Relaxed structures from a DFT study of Cd on Al's site at the intrinsic stacking fault on (111) in AlN (F-43m)

They can include metastable forms, forms that only their symmetry keeps from distorting, and reference structures, such as a clean host or a free molecule. Many lattices were held, and may come from another functional. Learned potentials proposed many of the starting structures, and made any amorphous part.

A periodic cell with the fault and a point defect at one site (131 Al, 1 Cd and 132 N atoms, charge -1), relaxed in r2SCAN:
264
Lattice="9.2651 -5.3492 0 0 10.6984 0 0 0 27.6933" pbc="T T T"
Al 4.634 -2.675 0.015
Al 7.723 -2.676 0.015
Al 0.001 -0.001 0.015
Al 3.09 0 0.016
Al 6.179 -0.001 0.015
Al 1.546 2.674 0.016
Al 4.634 2.674 0.016
Al 7.722 2.674 0.015
Al 0.002 5.349 0.015
Al 3.09 5.35 0.015
Al 6.177 5.349 0.015
Al 1.545 8.024 0.015
N 4.634 -2.675 1.907
N 7.722 -2.675 1.906
N 0.001 0 1.906
N 3.09 0 1.907
N 6.178 0 1.906
N 1.546 2.674 1.907
N 4.634 2.674 1.907
N 7.722 2.674 1.907
N 0.001 5.349 1.907
N 3.09 5.35 1.906
N 6.178 5.349 1.907
N 1.545 8.024 1.907
Al 6.178 -3.566 2.534
Al 1.545 -0.892 2.534
Al 4.634 -0.891 2.534
Al 7.722 -0.892 2.534
Al 0.001 1.783 2.534
Al 3.09 1.783 2.535
Al 6.178 1.783 2.534
Al 1.546 4.458 2.534
Al 4.634 4.458 2.534
Al 7.722 4.457 2.534
Al 0.001 7.132 2.534
Al 3.089 7.133 2.534
N 6.178 -3.566 4.423
N 1.545 -0.891 4.423
N 4.633 -0.891 4.423
N 7.722 -0.891 4.423
N 0.001 1.783 4.423
N 3.089 1.783 4.424
N 6.178 1.783 4.423
N 1.545 4.458 4.423
N 4.633 4.458 4.423
N 7.722 4.458 4.423
N 0.001 7.132 4.423
N 3.089 7.132 4.423
Al 7.722 -4.457 5.054
Al 3.089 -1.783 5.055
Al 6.177 -1.783 5.054
Al 1.545 0.892 5.054
Al 4.634 0.892 5.054
Al 7.721 0.892 5.054
Al 0.001 3.566 5.055
Al 3.089 3.566 5.054
Al 6.177 3.566 5.055
Al 1.545 6.24 5.054
Al 4.633 6.24 5.054
Al 0.001 8.916 5.054
N 7.722 -4.456 6.939
N 3.089 -1.783 6.94
N 6.176 -1.783 6.939
N 1.544 0.892 6.939
N 4.633 0.892 6.939
N 7.72 0.893 6.939
N 0 3.567 6.94
N 3.089 3.566 6.939
N 6.178 3.567 6.94
N 1.544 6.239 6.939
N 4.634 6.239 6.939
N 0.002 8.916 6.939
Al 7.719 -2.672 7.574
Al 0.001 0 7.574
Al 3.089 0.001 7.573
Al 6.177 0 7.574
Al 9.263 0.001 7.574
Al 1.545 2.674 7.574
Al 4.632 2.674 7.574
Al 7.723 2.677 7.574
Al 3.089 5.349 7.574
Al 6.18 5.35 7.574
Al 1.545 8.021 7.574
Al 4.632 8.021 7.574
N 7.716 -2.67 9.456
N 0.001 0.001 9.457
N 3.088 0 9.455
N 6.176 0.001 9.457
N 9.259 0.002 9.456
N 1.544 2.675 9.456
N 4.633 2.675 9.456
N 7.726 2.679 9.456
N 3.089 5.348 9.457
N 6.184 5.351 9.456
N 1.546 8.017 9.456
N 4.631 8.017 9.456
Al 6.177 -3.566 10.1
Al 9.26 -3.562 10.088
Al 4.631 -0.898 10.088
Al 7.718 -0.889 10.103
Al 3.088 1.783 10.101
Al 6.182 1.788 10.088
Al 1.538 4.46 10.088
Al 4.639 4.46 10.088
Al 7.725 4.46 10.103
Al 0 7.132 10.1
Al 3.089 7.128 10.103
Al 1.546 9.8 10.088
N 6.177 -3.566 11.982
N 9.249 -3.556 11.961
N 4.632 -0.911 11.961
N 7.716 -0.889 11.99
N 3.088 1.783 11.99
N 6.192 1.793 11.961
N 1.528 4.466 11.961
N 4.649 4.466 11.961
N 7.726 4.46 11.99
N 0 7.132 11.982
N 3.088 7.127 11.99
N 1.545 9.788 11.961
Al 7.72 -4.455 12.627
Al 3.088 -1.782 12.62
Al 6.175 -1.786 12.627
Al 1.519 0.877 12.599
Al 4.658 0.877 12.598
Al 7.722 0.894 12.627
Al 0.001 3.565 12.62
Al 3.088 3.595 12.599
Al 6.175 3.565 12.62
Al 1.541 6.239 12.627
Al 4.636 6.239 12.627
Al 0.002 8.913 12.627
N 1.324 0.764 14.41
N 4.853 0.764 14.41
N 3.088 3.82 14.41
N 3.088 -1.777 14.508
N 6.203 -1.813 14.51
N 7.76 0.883 14.509
N 9.239 3.536 14.51
N 0.006 3.562 14.508
N 6.171 3.562 14.508
N 7.682 6.232 14.509
N 1.532 6.277 14.509
N 4.645 6.277 14.509
Al 6.177 -3.567 15.134
Al 9.236 -3.583 15.119
Al 4.662 -0.909 15.119
Al 7.727 -0.896 15.12
Al 6.206 1.766 15.119
Al 1.544 4.491 15.119
Al 4.633 4.49 15.119
Al 7.715 4.454 15.12
Al 0 7.132 15.134
Al 3.089 7.138 15.12
Al 1.516 9.79 15.119
Cd 3.089 1.782 15.154
N 6.177 -3.567 17.026
N 9.263 -3.574 17.02
N 4.64 -0.891 17.02
N 7.727 -0.896 17.015
N 6.18 1.776 17.021
N 1.549 4.462 17.021
N 4.629 4.462 17.021
N 7.716 4.454 17.015
N 0 7.131 17.026
N 3.089 7.138 17.015
N 1.538 9.807 17.021
N 3.089 1.782 17.311
Al 3.089 -1.774 17.622
Al 6.182 -1.783 17.629
Al 7.723 0.886 17.629
Al 0.009 3.56 17.622
Al 6.168 3.56 17.622
Al 9.261 3.566 17.629
Al 1.548 6.244 17.629
Al 4.63 6.244 17.629
Al 7.72 6.235 17.629
Al 1.533 0.884 17.682
Al 4.644 0.884 17.682
Al 3.089 3.578 17.682
N 3.089 -1.778 19.529
N 6.185 -1.786 19.533
N 7.727 0.885 19.533
N 0.006 3.562 19.529
N 6.172 3.562 19.529
N 9.258 3.563 19.533
N 1.547 6.247 19.533
N 4.631 6.247 19.533
N 7.716 6.234 19.533
N 1.521 0.877 19.586
N 4.657 0.877 19.586
N 3.089 3.593 19.586
Al 4.634 -2.669 20.147
Al 7.727 -2.68 20.147
Al 7.716 2.669 20.147
Al 0.007 5.346 20.147
Al 6.171 5.346 20.147
Al 1.543 8.03 20.147
Al 3.089 0.002 20.165
Al 6.192 -0.01 20.172
Al 1.548 2.672 20.165
Al 4.631 2.672 20.165
Al 9.251 5.339 20.172
Al 3.089 5.365 20.172
N 4.634 -2.672 22.05
N 7.725 -2.678 22.05
N 7.719 2.671 22.05
N 0.005 5.347 22.05
N 6.174 5.347 22.05
N 1.544 8.027 22.05
N 3.089 -0.002 22.067
N 6.188 -0.007 22.069
N 1.544 2.674 22.067
N 4.635 2.674 22.067
N 9.256 5.342 22.069
N 3.089 5.36 22.069
Al 6.178 -3.567 22.666
Al 1.543 -0.892 22.677
Al 4.636 -0.892 22.677
Al 7.73 -0.897 22.676
Al 0.001 1.779 22.677
Al 3.089 1.782 22.68
Al 6.178 1.779 22.677
Al 1.547 4.458 22.677
Al 4.631 4.458 22.677
Al 7.714 4.452 22.676
Al 0.001 7.131 22.666
Al 3.089 7.141 22.676
N 6.178 -3.567 24.566
N 4.635 -0.893 24.574
N 7.726 -0.895 24.573
N 0 1.781 24.574
N 3.09 1.782 24.577
N 6.179 1.781 24.574
N 1.546 4.458 24.574
N 4.633 4.458 24.574
N 7.718 4.454 24.572
N 0.001 7.131 24.566
N 3.09 7.136 24.573
N 1.544 9.806 24.574
Al 3.09 -1.781 25.193
Al 6.18 -1.785 25.19
Al 1.545 0.89 25.193
Al 4.634 0.89 25.193
Al 7.724 0.89 25.19
Al 0.004 3.564 25.193
Al 3.09 3.566 25.193
Al 6.176 3.564 25.193
Al 1.546 6.242 25.19
Al 4.634 6.242 25.19
Al 7.721 6.239 25.19
Al -0.001 8.914 25.19
N 7.721 -4.459 27.084
N 3.09 -1.783 27.087
N 6.179 -1.784 27.084
N 1.545 0.891 27.087
N 4.634 0.891 27.087
N 7.723 0.891 27.084
N 0.002 3.565 27.087
N 3.09 3.566 27.087
N 6.177 3.565 27.087
N 1.546 6.241 27.084
N 4.634 6.241 27.085
N 0.001 8.914 27.084

A periodic cell with the fault and a point defect at one site (131 Al, 1 Cd and 132 N atoms, charge -1), relaxed in r2SCAN:
264
Lattice="9.2651 -5.3492 0 0 10.6984 0 0 0 27.6933" pbc="T T T"
Al 4.634 -2.675 0.014
Al 7.722 -2.675 0.014
Al 0.002 0 0.012
Al 3.09 0 0.012
Al 6.178 0 0.014
Al 1.546 2.674 0.012
Al 4.635 2.674 0.014
Al 7.723 2.674 0.014
Al 0.002 5.349 0.014
Al 3.09 5.348 0.014
Al 6.179 5.349 0.014
Al 1.546 8.023 0.014
N 4.634 -2.676 1.904
N 7.722 -2.675 1.904
N 0.002 0 1.901
N 3.089 0 1.901
N 6.179 0 1.904
N 1.546 2.673 1.901
N 4.635 2.674 1.904
N 7.723 2.674 1.904
N 0.002 5.348 1.904
N 3.091 5.348 1.904
N 6.179 5.349 1.904
N 1.546 8.022 1.904
Al 6.178 -3.567 2.537
Al 1.546 -0.892 2.533
Al 4.633 -0.892 2.533
Al 7.722 -0.892 2.537
Al 0.002 1.782 2.533
Al 3.09 1.782 2.533
Al 6.179 1.782 2.537
Al 1.546 4.456 2.533
Al 4.635 4.457 2.537
Al 7.724 4.457 2.533
Al 0.002 7.131 2.537
Al 3.09 7.131 2.537
N 6.177 -3.566 4.424
N 1.546 -0.893 4.42
N 4.632 -0.891 4.418
N 7.721 -0.892 4.425
N 0.002 1.782 4.42
N 3.09 1.782 4.42
N 6.18 1.783 4.425
N 1.546 4.454 4.419
N 4.636 4.458 4.425
N 7.725 4.458 4.419
N 0.002 7.13 4.425
N 3.09 7.13 4.425
Al 7.723 -4.458 5.056
Al 3.09 -1.784 5.056
Al 6.174 -1.781 5.056
Al 1.546 0.891 5.055
Al 4.634 0.891 5.056
Al 7.723 0.89 5.064
Al 0.002 3.565 5.056
Al 3.09 3.565 5.056
Al 6.183 3.568 5.056
Al 1.546 6.234 5.056
Al 4.634 6.24 5.064
Al 0.002 8.914 5.056
N 7.723 -4.457 6.939
N 6.167 -1.778 6.938
N 1.545 0.891 6.938
N 4.633 0.893 6.939
N 0 3.564 6.939
N 3.091 3.564 6.939
N 6.189 3.572 6.938
N 1.545 6.227 6.938
N 0.003 8.914 6.939
N 3.087 8.914 6.939
N 7.722 0.89 6.952
N 4.634 6.24 6.952
Al 4.628 -2.673 7.586
Al 7.711 -2.669 7.567
Al 0.002 0 7.577
Al 3.089 0 7.577
Al 6.173 0.002 7.586
Al 1.545 2.673 7.577
Al 4.645 2.68 7.567
Al 7.727 2.676 7.586
Al 0.001 5.342 7.586
Al 3.09 5.342 7.586
Al 6.183 5.351 7.586
Al 1.545 8.01 7.567
N 7.693 -2.658 9.433
N 4.662 2.691 9.433
N 1.545 7.99 9.433
N 0.004 0.001 9.459
N 3.086 0.001 9.459
N 6.168 0.007 9.473
N 9.264 -0.013 9.474
N 1.545 2.671 9.459
N 7.733 2.678 9.474
N 3.091 5.337 9.474
N 6.187 5.356 9.474
N 4.622 8.027 9.474
Al 6.172 -3.557 10.108
Al 9.239 -3.551 10.079
Al 4.621 -0.885 10.113
Al 7.71 -0.892 10.108
Al 3.116 1.798 10.079
Al 6.183 1.792 10.108
Al 1.545 4.443 10.113
Al 4.644 4.457 10.109
Al 7.733 4.464 10.113
Al 0.006 7.122 10.108
Al 3.083 7.122 10.108
Al 1.545 9.775 10.079
N 9.045 -3.439 11.899
N 3.308 1.91 11.9
N 1.544 9.553 11.899
N 4.625 -0.887 12.006
N 7.69 -0.864 12
N 9.257 1.742 12
N 6.216 1.796 11.999
N 1.544 4.449 12.006
N 4.664 4.485 12
N 7.729 4.462 12.006
N 3.096 7.092 12
N 6.137 7.145 12
Al 7.69 -4.439 12.618
Al 6.167 -1.778 12.626
Al 9.233 -1.766 12.618
Cd 1.544 0.892 12.625
Al 4.663 0.911 12.618
Al 7.721 0.892 12.63
Al 3.12 3.583 12.618
Al 6.186 3.571 12.626
Al 1.544 6.23 12.626
Al 4.632 6.241 12.63
Al 0.001 8.879 12.618
Al 3.087 8.879 12.618
N 7.717 -4.452 14.517
N 6.172 -1.78 14.519
N 9.258 -1.782 14.517
N 4.636 0.898 14.517
N 7.72 0.892 14.521
N 3.095 3.567 14.517
N 6.181 3.569 14.519
N 1.543 6.236 14.519
N 4.632 6.241 14.521
N 0.003 8.91 14.517
N 3.085 8.91 14.517
N 1.543 0.892 14.804
Al 6.174 -3.564 15.127
Al 4.623 -0.886 15.123
Al 7.717 -0.89 15.127
Al 6.178 1.786 15.127
Al 1.544 4.448 15.123
Al 4.635 4.459 15.127
Al 7.729 4.463 15.123
Al 0 7.13 15.127
Al 3.087 7.13 15.127
Al 9.253 -3.559 15.17
Al 3.1 1.79 15.17
Al 1.544 9.794 15.17
N 6.171 -3.564 17.02
N 4.629 -0.889 17.02
N 7.716 -0.887 17.02
N 6.181 1.785 17.02
N 9.263 1.779 17.02
N 1.543 4.455 17.02
N 4.636 4.462 17.02
N 7.723 4.46 17.02
N 3.089 7.128 17.02
N 9.236 -3.549 17.06
N 3.116 1.8 17.06
N 1.543 9.775 17.06
Al 6.174 -1.781 17.625
Al 9.259 -1.775 17.639
Al 1.543 0.892 17.592
Al 4.64 0.893 17.639
Al 7.72 0.893 17.627
Al 3.093 3.574 17.639
Al 6.178 3.568 17.625
Al 9.261 3.559 17.639
Al 1.544 6.239 17.625
Al 4.632 6.241 17.627
Al 7.711 6.243 17.639
Al 3.091 8.908 17.639
N 3.093 -1.786 19.537
N 6.178 -1.783 19.528
N 9.264 -1.775 19.537
N 1.544 0.892 19.518
N 4.638 0.889 19.537
N 7.72 0.893 19.529
N 3.088 3.573 19.537
N 6.174 3.566 19.527
N 9.259 3.564 19.537
N 1.544 6.244 19.528
N 4.632 6.242 19.529
N 7.714 6.239 19.537
Al 7.722 -2.674 20.148
Al 0.002 0.002 20.143
Al 3.085 0.002 20.143
Al 1.543 2.673 20.143
Al 4.631 2.675 20.148
Al 1.544 8.026 20.148
Al 4.636 -2.675 20.151
Al 6.179 -0.001 20.15
Al 7.717 2.675 20.15
Al 6.174 5.348 20.15
Al 0 5.354 20.15
Al 3.087 5.353 20.15
N 4.634 -2.675 22.049
N 7.721 -2.674 22.048
N 0 0.001 22.045
N 3.088 0.001 22.045
N 6.178 0 22.048
N 1.544 2.675 22.045
N 4.632 2.675 22.047
N 7.719 2.675 22.048
N 6.175 5.348 22.048
N 0 5.352 22.048
N 3.088 5.351 22.048
N 1.544 8.024 22.047
Al 6.178 -3.567 22.669
Al 1.544 -0.89 22.666
Al 4.632 -0.891 22.667
Al 7.722 -0.891 22.669
Al 0.001 1.783 22.666
Al 3.088 1.783 22.666
Al 6.176 1.783 22.669
Al 1.544 4.458 22.667
Al 4.632 4.458 22.669
Al 7.722 4.459 22.667
Al 0 7.134 22.669
Al 3.089 7.134 22.669
N 6.178 -3.566 24.564
N 1.545 -0.891 24.562
N 4.633 -0.891 24.563
N 7.722 -0.891 24.564
N 0.001 1.783 24.562
N 3.089 1.783 24.562
N 6.177 1.783 24.564
N 1.545 4.458 24.563
N 4.633 4.458 24.564
N 7.722 4.458 24.563
N 0.001 7.133 24.564
N 3.089 7.133 24.564
Al 7.722 -4.457 25.187
Al 3.089 -1.783 25.187
Al 6.177 -1.783 25.188
Al 1.545 0.892 25.186
Al 4.633 0.892 25.187
Al 7.722 0.892 25.188
Al 0.001 3.566 25.187
Al 3.089 3.566 25.187
Al 6.178 3.566 25.188
Al 1.545 6.24 25.188
Al 4.633 6.241 25.188
Al 0.001 8.916 25.187
N 7.722 -4.457 27.08
N 3.09 -1.784 27.08
N 6.178 -1.783 27.08
N 1.546 0.891 27.078
N 4.634 0.892 27.08
N 7.723 0.891 27.08
N 0.001 3.566 27.08
N 3.09 3.566 27.08
N 6.179 3.566 27.08
N 1.546 6.24 27.08
N 4.634 6.24 27.08
N 0.002 8.915 27.08

A periodic cell with the fault and a point defect at one site (131 Al, 1 Cd and 132 N atoms, charge -1), relaxed in r2SCAN:
264
Lattice="9.2651 -5.3492 0 0 10.6984 0 0 0 27.6933" pbc="T T T"
Al 4.635 -2.676 0.017
Al 7.724 -2.677 0.02
Al 0 -0.001 0.02
Al 3.089 -0.001 0.02
Al 6.179 -0.002 0.016
Al 1.545 2.674 0.02
Al 4.631 2.672 0.02
Al 7.72 2.673 0.017
Al 6.176 5.347 0.017
Al 0.001 5.35 0.017
Al 3.089 5.35 0.017
Al 1.545 8.026 0.02
N 4.634 -2.676 1.912
N 7.722 -2.676 1.914
N 0 -0.001 1.915
N 3.089 -0.001 1.915
N 6.178 -0.001 1.912
N 1.545 2.674 1.915
N 4.632 2.673 1.914
N 7.721 2.674 1.912
N 0.001 5.349 1.912
N 3.089 5.349 1.912
N 6.176 5.348 1.912
N 1.545 8.024 1.914
Al 6.178 -3.567 2.536
Al 1.545 -0.892 2.538
Al 4.634 -0.893 2.537
Al 7.722 -0.892 2.536
Al 0.001 1.782 2.538
Al 3.089 1.782 2.538
Al 6.177 1.782 2.536
Al 1.545 4.458 2.537
Al 4.632 4.457 2.536
Al 7.721 4.457 2.537
Al 0 7.132 2.536
Al 3.089 7.132 2.536
N 6.177 -3.567 4.428
N 1.545 -0.892 4.43
N 4.633 -0.892 4.429
N 7.722 -0.892 4.428
N 0.001 1.782 4.43
N 3.089 1.782 4.43
N 6.177 1.782 4.428
N 1.545 4.458 4.429
N 4.633 4.457 4.428
N 7.721 4.457 4.429
N 0 7.132 4.428
N 3.089 7.132 4.428
Al 7.721 -4.458 5.056
Al 3.089 -1.783 5.056
Al 6.178 -1.784 5.055
Al 1.545 0.891 5.057
Al 4.633 0.891 5.056
Al 7.721 0.891 5.055
Al 0.001 3.566 5.056
Al 3.089 3.566 5.056
Al 6.177 3.565 5.056
Al 1.545 6.241 5.055
Al 4.633 6.24 5.055
Al 0 8.915 5.056
N 7.721 -4.459 6.944
N 3.089 -1.783 6.944
N 6.178 -1.784 6.944
N 1.545 0.891 6.945
N 4.633 0.891 6.944
N 7.721 0.891 6.942
N 0.001 3.565 6.944
N 3.089 3.565 6.944
N 6.177 3.565 6.944
N 1.545 6.241 6.943
N 4.633 6.24 6.942
N 0 8.915 6.944
Al 4.633 -2.676 7.573
Al 7.722 -2.676 7.575
Al 0.001 -0.001 7.576
Al 3.089 -0.001 7.575
Al 6.178 -0.001 7.573
Al 1.545 2.674 7.575
Al 4.633 2.674 7.575
Al 7.721 2.673 7.573
Al 0 5.349 7.573
Al 3.089 5.349 7.573
Al 6.177 5.349 7.573
Al 1.545 8.024 7.575
N 7.722 -2.676 9.461
N 0 -0.001 9.461
N 3.089 -0.001 9.461
N 6.178 0 9.458
N 1.545 2.674 9.461
N 4.633 2.673 9.461
N 7.722 2.673 9.458
N 0 5.348 9.457
N 3.09 5.348 9.457
N 6.177 5.349 9.458
N 1.545 8.024 9.461
N 4.632 8.022 9.458
Al 6.176 -3.566 10.094
Al 1.545 -0.891 10.098
Al 4.635 -0.893 10.091
Al 7.72 -0.892 10.094
Al 0.001 1.782 10.098
Al 3.088 1.782 10.098
Al 6.178 1.783 10.094
Al 1.545 4.459 10.091
Al 4.634 4.457 10.094
Al 7.72 4.456 10.091
Al 0 7.13 10.094
Al 3.089 7.13 10.094
N 6.174 -3.566 11.976
N 1.545 -0.893 11.982
N 4.637 -0.895 11.971
N 7.718 -0.891 11.976
N 0 1.782 11.982
N 3.089 1.782 11.982
N 6.18 1.784 11.976
N 1.545 4.462 11.971
N 4.636 4.458 11.976
N 7.717 4.454 11.971
N 0 7.128 11.976
N 3.089 7.128 11.976
Al 3.095 -1.787 12.609
Al 6.179 -1.785 12.621
Al 1.545 0.891 12.629
Al 4.639 0.887 12.609
Al 7.721 0.89 12.62
Al 0.001 3.572 12.609
Al 3.088 3.572 12.609
Al 6.176 3.564 12.621
Al 9.259 3.562 12.609
Al 1.545 6.242 12.621
Al 4.633 6.24 12.62
Al 7.716 6.236 12.609
N 3.105 -1.792 14.474
N 6.182 -1.787 14.5
N 1.545 0.89 14.509
N 4.648 0.88 14.474
N 7.721 0.89 14.493
N 0.001 3.584 14.474
N 3.088 3.584 14.474
N 6.172 3.562 14.5
N 9.249 3.557 14.474
N 1.545 6.246 14.5
N 4.633 6.24 14.493
N 7.706 6.23 14.475
Al 9.24 -3.552 15.106
Al 4.633 -0.893 15.12
Al 7.723 -0.89 15.129
Al 3.114 1.797 15.106
Al 6.178 1.779 15.129
Al 9.262 1.783 15.129
Al 1.545 4.457 15.12
Al 4.631 4.459 15.129
Al 7.721 4.457 15.12
Al 3.092 7.132 15.129
Al 6.176 7.128 15.129
Al 1.545 9.776 15.106
N 9.047 -3.441 16.921
N 3.307 1.908 16.921
N 1.545 9.554 16.921
N 4.631 -0.891 17.006
N 7.698 -0.863 17.011
N 9.252 1.748 17.011
N 6.214 1.788 17.011
N 1.545 4.455 17.006
N 4.656 4.486 17.011
N 7.723 4.458 17.006
N 3.102 7.097 17.011
N 6.14 7.137 17.011
Al 6.175 -1.783 17.621
Al 9.242 -1.762 17.621
Al 4.663 0.9 17.622
Al 7.721 0.891 17.635
Al 9.259 3.535 17.622
Al 3.112 3.587 17.622
Al 6.179 3.566 17.621
Al 1.545 6.238 17.621
Al 4.633 6.24 17.635
Al 7.691 6.249 17.622
Al 3.096 8.884 17.622
Cd 1.544 0.891 17.673
N 3.097 -1.784 19.532
N 6.183 -1.787 19.526
N 4.637 0.884 19.532
N 7.721 0.891 19.537
N 0.004 3.573 19.532
N 3.085 3.572 19.532
N 6.171 3.562 19.526
N 9.257 3.565 19.532
N 1.545 6.246 19.526
N 4.633 6.24 19.537
N 7.717 6.233 19.532
N 1.545 0.891 19.835
Al 7.73 -2.68 20.144
Al 4.625 2.669 20.144
Al 1.545 8.033 20.144
Al 4.638 -2.675 20.151
Al 3.101 -0.008 20.199
Al 6.179 -0.005 20.151
Al 1.544 2.687 20.198
Al 7.716 2.674 20.151
Al 6.175 5.344 20.151
Al 9.254 5.342 20.198
Al 0.003 5.353 20.151
Al 3.086 5.352 20.151
N 4.641 -2.677 22.055
N 7.727 -2.678 22.05
N 3.113 -0.015 22.104
N 6.183 -0.007 22.055
N 1.545 2.702 22.104
N 4.628 2.671 22.051
N 7.713 2.672 22.055
N 6.171 5.342 22.055
N 9.241 5.334 22.104
N 0.003 5.357 22.054
N 3.087 5.356 22.055
N 1.545 8.029 22.05
Al 1.545 -0.888 22.683
Al 4.648 -0.901 22.691
Al 7.729 -0.895 22.669
Al 0.004 1.78 22.683
Al 3.085 1.78 22.683
Al 6.172 1.777 22.669
Al 9.264 1.79 22.669
Al 7.707 4.448 22.691
Al 1.545 4.474 22.691
Al 4.626 4.454 22.669
Al 3.09 7.139 22.669
Al 6.183 7.126 22.669
N 4.643 -0.898 24.588
N 7.726 -0.893 24.571
N 0 1.783 24.586
N 3.09 1.783 24.586
N 6.174 1.779 24.571
N 1.545 4.468 24.588
N 4.629 4.456 24.571
N 7.712 4.451 24.588
N -0.001 7.136 24.571
N 3.09 7.136 24.571
N 6.18 7.129 24.571
N 1.545 9.805 24.586
Al 3.091 -1.782 25.196
Al 6.185 -1.788 25.195
Al 1.545 0.891 25.198
Al 4.633 0.888 25.195
Al 7.721 0.891 25.188
Al 0.003 3.567 25.195
Al 3.086 3.567 25.195
Al 6.17 3.561 25.195
Al 9.263 3.567 25.196
Al 1.545 6.249 25.195
Al 4.633 6.24 25.188
Al 7.722 6.237 25.196
N 3.09 -1.784 27.093
N 6.181 -1.786 27.092
N 1.545 0.891 27.096
N 4.634 0.889 27.093
N 7.722 0.891 27.087
N 0.001 3.566 27.093
N 3.088 3.566 27.093
N 6.173 3.563 27.092
N 1.545 6.245 27.092
N 4.633 6.24 27.087
N 7.721 6.239 27.093
N -0.001 8.915 27.093
